Relaxed structures from a DFT study of iPrOH adsorbed on β-Si3N4(0001) with 6.0 F and 6.0 NH per nm²

They can include metastable forms and reference structures, such as a clean host or a free molecule. Learned potentials proposed many of the starting structures, and made any amorphous part.

A slab (C3F9H35N60OSi45), relaxed in r2SCAN+rVV10 with the first 60 atoms held:
153
Lattice="13.1581 0 0 -6.5791 11.3953 0 0 0 29" pbc="T T F"
H 10.907 0.976 5
H 6.859 1.361 5
H 1.971 1.461 5
H 4.328 4.775 5
H 0.28 5.159 5
H 8.55 5.26 5
H -2.251 8.573 5
H 6.859 8.957 5
H 1.971 9.058 5
H 4.546 1.866 5.36
H -0.657 2.727 5.36
H 9.268 3.005 5.359
H -2.033 5.664 5.36
H 5.922 6.525 5.36
H 2.689 6.803 5.359
H 4.546 9.463 5.36
H -0.657 10.323 5.36
H -3.89 10.602 5.359
N 8.772 0 6.197
Si 10.487 0.212 6.197
Si 7.731 1.379 6.197
Si 1.52 2.207 6.197
N -0.203 2.392 6.197
N 4.609 2.426 6.197
N 8.752 2.779 6.197
N 2.193 3.798 6.197
Si 3.908 4.011 6.197
Si 1.152 5.177 6.197
Si 8.099 6.006 6.197
N -1.97 6.225 6.197
N 6.376 6.191 6.197
N 2.173 6.577 6.197
N -4.386 7.597 6.197
Si -2.672 7.809 6.197
Si 7.731 8.975 6.197
Si 1.52 9.804 6.197
N -0.203 9.989 6.197
N 4.609 10.023 6.197
N -4.406 10.375 6.197
N 4.386 0 7.649
N 10.985 1.02 7.649
N 1.97 1.372 7.649
N 6.782 1.406 7.649
Si 5.059 1.591 7.649
Si -1.152 2.42 7.649
Si 9.251 3.586 7.649
N -2.193 3.799 7.649
N 4.406 4.818 7.649
N 0.203 5.205 7.649
N 8.549 5.171 7.649
Si -1.52 5.389 7.649
Si 5.427 6.218 7.649
Si 2.672 7.384 7.649
N 4.386 7.597 7.649
N -2.173 8.617 7.649
N 1.97 8.969 7.649
N 6.782 9.003 7.649
Si 5.059 9.188 7.649
Si -1.152 10.017 7.649
Si -3.908 11.183 7.649
Si 10.487 0.2 9.092
Si 7.738 1.386 9.093
Si 1.51 2.211 9.093
N -0.218 2.387 9.101
N 4.623 2.416 9.102
N 8.755 2.795 9.102
N 2.195 3.798 9.105
Si 3.912 3.998 9.095
Si 1.162 5.184 9.092
Si 8.088 6.012 9.092
N -1.956 6.216 9.102
N 6.359 6.186 9.106
N 2.178 6.593 9.106
N -4.384 7.599 9.106
Si -2.667 7.801 9.093
Si 7.739 8.984 9.094
Si 1.506 9.806 9.094
N -0.22 9.981 9.102
N 4.62 10.01 9.106
N -4.403 10.391 9.104
N 2.191 11.394 9.105
N 10.95 1.025 10.534
N 1.986 1.397 10.539
N 6.796 1.385 10.54
N 4.379 4.813 10.546
N 0.218 5.171 10.536
N 8.571 5.201 10.536
N -2.196 8.62 10.544
N 1.975 8.992 10.544
N 6.797 8.974 10.543
N 4.386 0.001 10.649
Si 5.077 1.588 10.57
Si -1.168 2.406 10.561
Si 9.245 3.608 10.563
Si -1.498 5.381 10.562
Si 5.414 6.2 10.574
Si 2.661 7.402 10.574
Si 5.079 9.184 10.573
Si -1.161 10.01 10.571
Si -3.912 11.201 10.57
N -2.194 3.799 10.654
N 4.384 7.596 10.675
N -0.155 2.37 11.936
N 8.705 2.752 11.94
N 6.437 6.155 11.948
N -1.973 6.279 11.938
N 2.11 6.539 11.948
N 4.611 10.095 11.946
Si 10.465 0.229 11.981
Si 7.738 1.366 11.981
Si 1.527 2.219 11.979
N 4.594 2.471 11.954
Si 3.888 4.007 11.99
Si 1.15 5.146 11.982
Si 8.123 6.019 11.981
Si -2.69 7.807 11.975
Si 7.738 8.961 11.986
Si 1.532 9.826 11.985
N -0.153 9.998 11.956
N -4.45 10.346 11.951
N 8.774 0.006 12.134
N 2.191 3.793 12.14
N -4.383 7.6 12.135
H 4.527 1.884 12.782
H -0.625 2.593 12.804
H 9.141 3.041 12.806
H -1.942 5.756 12.804
H 5.97 6.391 12.815
H 2.554 6.821 12.813
H 4.625 9.568 12.811
H -0.578 10.474 12.75
H -4.015 10.677 12.809
F 10.931 1.069 13.255
F 1.967 1.399 13.27
F 6.81 1.368 13.272
F 4.348 4.854 13.262
F 0.189 5.128 13.256
F 8.621 5.203 13.257
F -2.208 8.58 13.293
F 6.783 8.938 13.264
F 2.038 9.002 13.254
H -2.242 10.257 14.05
O -2.199 11.221 14.077
H 5.277 2.098 15.039
H 3.498 2.155 15.033
C 4.317 0.214 15.467
C 4.374 1.725 15.522
H 2.176 0.056 15.597
H -3.546 9.956 16.02
H -1.379 11.198 15.976
C -3.522 11.046 16.098
H 4.38 2.06 16.56
H -3.574 11.306 17.157

A slab (C3F9H35N60OSi45), relaxed in r2SCAN+rVV10 with the first 60 atoms held:
153
Lattice="13.1581 0 0 -6.5791 11.3953 0 0 0 29" pbc="T T F"
H 10.907 0.976 5
H 6.859 1.361 5
H 1.971 1.461 5
H 4.328 4.775 5
H 0.28 5.159 5
H 8.55 5.26 5
H -2.251 8.573 5
H 6.859 8.957 5
H 1.971 9.058 5
H 4.546 1.866 5.36
H -0.657 2.727 5.36
H 9.268 3.005 5.359
H -2.033 5.664 5.36
H 5.922 6.525 5.36
H 2.689 6.803 5.359
H 4.546 9.463 5.36
H -0.657 10.323 5.36
H -3.89 10.602 5.359
N 8.772 0 6.197
Si 10.487 0.212 6.197
Si 7.731 1.379 6.197
Si 1.52 2.207 6.197
N -0.203 2.392 6.197
N 4.609 2.426 6.197
N 8.752 2.779 6.197
N 2.193 3.798 6.197
Si 3.908 4.011 6.197
Si 1.152 5.177 6.197
Si 8.099 6.006 6.197
N -1.97 6.225 6.197
N 6.376 6.191 6.197
N 2.173 6.577 6.197
N -4.386 7.597 6.197
Si -2.672 7.809 6.197
Si 7.731 8.975 6.197
Si 1.52 9.804 6.197
N -0.203 9.989 6.197
N 4.609 10.023 6.197
N -4.406 10.375 6.197
N 4.386 0 7.649
N 10.985 1.02 7.649
N 1.97 1.372 7.649
N 6.782 1.406 7.649
Si 5.059 1.591 7.649
Si -1.152 2.42 7.649
Si 9.251 3.586 7.649
N -2.193 3.799 7.649
N 4.406 4.818 7.649
N 0.203 5.205 7.649
N 8.549 5.171 7.649
Si -1.52 5.389 7.649
Si 5.427 6.218 7.649
Si 2.672 7.384 7.649
N 4.386 7.597 7.649
N -2.173 8.617 7.649
N 1.97 8.969 7.649
N 6.782 9.003 7.649
Si 5.059 9.188 7.649
Si -1.152 10.017 7.649
Si -3.908 11.183 7.649
N 8.774 -0.001 9.106
Si 10.492 0.199 9.095
Si 7.742 1.385 9.092
Si 1.508 2.213 9.091
N -0.221 2.388 9.106
N 4.622 2.417 9.102
N 8.758 2.795 9.106
N 2.192 3.8 9.104
Si 3.909 4.001 9.093
Si 1.159 5.187 9.094
Si 8.086 6.008 9.095
N -1.959 6.212 9.106
N 6.36 6.185 9.103
N 2.175 6.593 9.101
N 8.77 7.597 9.107
Si -2.671 7.797 9.092
Si 7.737 8.984 9.094
Si 1.51 9.807 9.093
N -0.218 9.983 9.102
N 4.624 10.013 9.102
N -4.403 10.391 9.102
N 10.961 1.012 10.547
N 1.993 1.401 10.535
N 6.798 1.374 10.537
N 4.376 4.822 10.539
N 0.219 5.182 10.543
N 8.561 5.197 10.545
N -2.209 8.622 10.536
N 1.983 8.99 10.539
N 6.794 8.985 10.546
Si 5.082 1.588 10.564
Si -1.164 2.401 10.575
Si 9.241 3.605 10.574
Si -1.5 5.386 10.573
Si 5.414 6.206 10.57
Si 2.667 7.4 10.566
N 4.385 7.597 10.646
Si 5.072 9.183 10.571
Si -1.167 10.002 10.564
Si -3.907 11.207 10.56
N 4.39 0.003 10.656
N 10.965 3.797 10.675
N -0.141 2.354 11.948
N 4.609 2.488 11.94
N 8.691 2.741 11.948
N -1.971 6.296 11.947
N 2.139 6.538 11.949
N -0.154 9.959 11.941
N -4.442 10.347 11.935
Si 10.464 0.207 11.988
Si 7.729 1.348 11.983
Si 1.546 2.219 11.981
Si 3.889 4.018 11.98
Si 1.161 5.158 11.986
Si 8.103 6.022 11.988
N 6.42 6.175 11.954
Si -2.696 7.824 11.981
Si 7.747 8.966 11.976
Si 1.529 9.811 11.982
N 4.581 10.06 11.957
N 2.195 3.797 12.135
N 8.768 7.6 12.136
N 2.189 11.388 12.14
H 4.644 1.966 12.807
H -0.607 2.592 12.814
H 9.141 3.018 12.812
H -1.951 5.77 12.812
H 5.922 6.461 12.797
H 2.677 6.776 12.777
H 4.412 9.45 12.756
H -0.623 10.192 12.807
H -4.009 10.639 12.802
F 10.925 1.057 13.258
F 6.769 1.331 13.257
F 2.043 1.398 13.255
F 4.352 4.826 13.271
F 0.201 5.137 13.261
F 8.606 5.205 13.262
F -2.235 8.663 13.258
F 1.992 8.993 13.267
F 6.849 9.016 13.299
O 4.634 7.682 14.055
H 5.443 8.181 14.226
H 3.177 6.733 15.072
C 4.076 7.304 15.328
H 5.318 5.544 15.475
H 3.003 9.163 15.549
C 5.047 6.41 16.077
C 3.689 8.539 16.12
H 5.957 6.967 16.323
H 4.58 9.126 16.361
H 4.609 6.06 17.014
H 3.208 8.26 17.06

A slab (C3F9H35N60OSi45), relaxed in r2SCAN+rVV10 with the first 60 atoms held:
153
Lattice="13.1581 0 0 -6.5791 11.3953 0 0 0 29" pbc="T T F"
H 10.907 0.976 5
H 6.859 1.361 5
H 1.971 1.461 5
H 4.328 4.775 5
H 0.28 5.159 5
H 8.55 5.26 5
H -2.251 8.573 5
H 6.859 8.957 5
H 1.971 9.058 5
H 4.546 1.866 5.36
H -0.657 2.727 5.36
H 9.268 3.005 5.359
H -2.033 5.664 5.36
H 5.922 6.525 5.36
H 2.689 6.803 5.359
H 4.546 9.463 5.36
H -0.657 10.323 5.36
H -3.89 10.602 5.359
N 8.772 0 6.197
Si 10.487 0.212 6.197
Si 7.731 1.379 6.197
Si 1.52 2.207 6.197
N -0.203 2.392 6.197
N 4.609 2.426 6.197
N 8.752 2.779 6.197
N 2.193 3.798 6.197
Si 3.908 4.011 6.197
Si 1.152 5.177 6.197
Si 8.099 6.006 6.197
N -1.97 6.225 6.197
N 6.376 6.191 6.197
N 2.173 6.577 6.197
N -4.386 7.597 6.197
Si -2.672 7.809 6.197
Si 7.731 8.975 6.197
Si 1.52 9.804 6.197
N -0.203 9.989 6.197
N 4.609 10.023 6.197
N -4.406 10.375 6.197
N 4.386 0 7.649
N 10.985 1.02 7.649
N 1.97 1.372 7.649
N 6.782 1.406 7.649
Si 5.059 1.591 7.649
Si -1.152 2.42 7.649
Si 9.251 3.586 7.649
N -2.193 3.799 7.649
N 4.406 4.818 7.649
N 0.203 5.205 7.649
N 8.549 5.171 7.649
Si -1.52 5.389 7.649
Si 5.427 6.218 7.649
Si 2.672 7.384 7.649
N 4.386 7.597 7.649
N -2.173 8.617 7.649
N 1.97 8.969 7.649
N 6.782 9.003 7.649
Si 5.059 9.188 7.649
Si -1.152 10.017 7.649
Si -3.908 11.183 7.649
N 8.77 0 9.107
Si 10.487 0.2 9.092
Si 7.737 1.387 9.094
Si 1.51 2.21 9.093
N -0.218 2.386 9.102
N 4.624 2.416 9.102
N 8.755 2.794 9.102
N 2.195 3.797 9.106
Si 3.913 3.997 9.095
Si 1.163 5.184 9.092
Si 8.087 6.012 9.091
N -1.957 6.216 9.102
N 6.359 6.186 9.106
N 2.179 6.593 9.106
N -4.387 7.599 9.104
Si -2.669 7.8 9.093
Si 7.739 8.985 9.094
Si 1.507 9.806 9.095
N -0.219 9.983 9.103
N 4.62 10.011 9.106
N -4.405 10.392 9.101
N 10.949 1.025 10.536
N 1.983 1.393 10.539
N 6.794 1.388 10.546
N 4.382 4.81 10.547
N 0.218 5.172 10.536
N 8.573 5.199 10.534
N -2.204 8.62 10.539
N 1.982 8.995 10.545
N 6.798 8.981 10.543
N 4.385 0 10.646
Si 5.072 1.586 10.571
Si -1.166 2.405 10.564
Si 9.252 3.61 10.559
Si -1.497 5.386 10.564
Si 5.415 6.199 10.575
Si 2.662 7.403 10.574
Si 5.079 9.185 10.573
Si -1.165 10.004 10.57
Si -3.912 11.198 10.566
N -2.189 3.801 10.655
N 4.386 7.595 10.675
N -0.154 2.361 11.941
N 8.717 2.751 11.935
N 6.438 6.152 11.948
N -1.97 6.286 11.94
N 2.112 6.539 11.948
N 4.608 10.094 11.947
N -4.44 10.337 11.949
Si 10.462 0.227 11.981
Si 7.747 1.37 11.976
Si 1.53 2.214 11.982
N 4.582 2.463 11.957
Si 3.885 4.006 11.988
Si 1.15 5.146 11.982
Si 8.125 6.017 11.98
Si -2.69 7.816 11.98
Si 7.74 8.956 11.985
Si 1.524 9.821 11.987
N -0.159 9.973 11.954
N 8.768 0.003 12.136
N 2.189 3.791 12.14
N -4.384 7.596 12.134
H 4.412 1.854 12.756
H -0.622 2.596 12.807
H 9.149 3.042 12.802
H -1.935 5.765 12.807
H 5.973 6.391 12.814
H 2.561 6.817 12.812
H 4.628 9.568 12.812
H -0.659 10.255 12.798
H -3.9 10.572 12.776
F 10.923 1.066 13.258
F 1.997 1.397 13.266
F 6.85 1.423 13.299
F 4.346 4.855 13.259
F 0.19 5.128 13.256
F 8.622 5.196 13.255
F -2.227 8.621 13.272
F 6.78 8.935 13.26
F 2.027 9.003 13.262
O 4.654 0.057 14.05
H 5.458 0.567 14.215
H -3.384 10.522 15.081
C -2.48 11.087 15.328
H 3.044 1.562 15.535
H -1.258 9.315 15.489
C 3.725 0.937 16.111
C -1.513 10.192 16.082
H 4.623 1.517 16.345
H -0.594 10.74 16.311
H -1.95 9.862 17.026
H 3.244 0.672 17.054
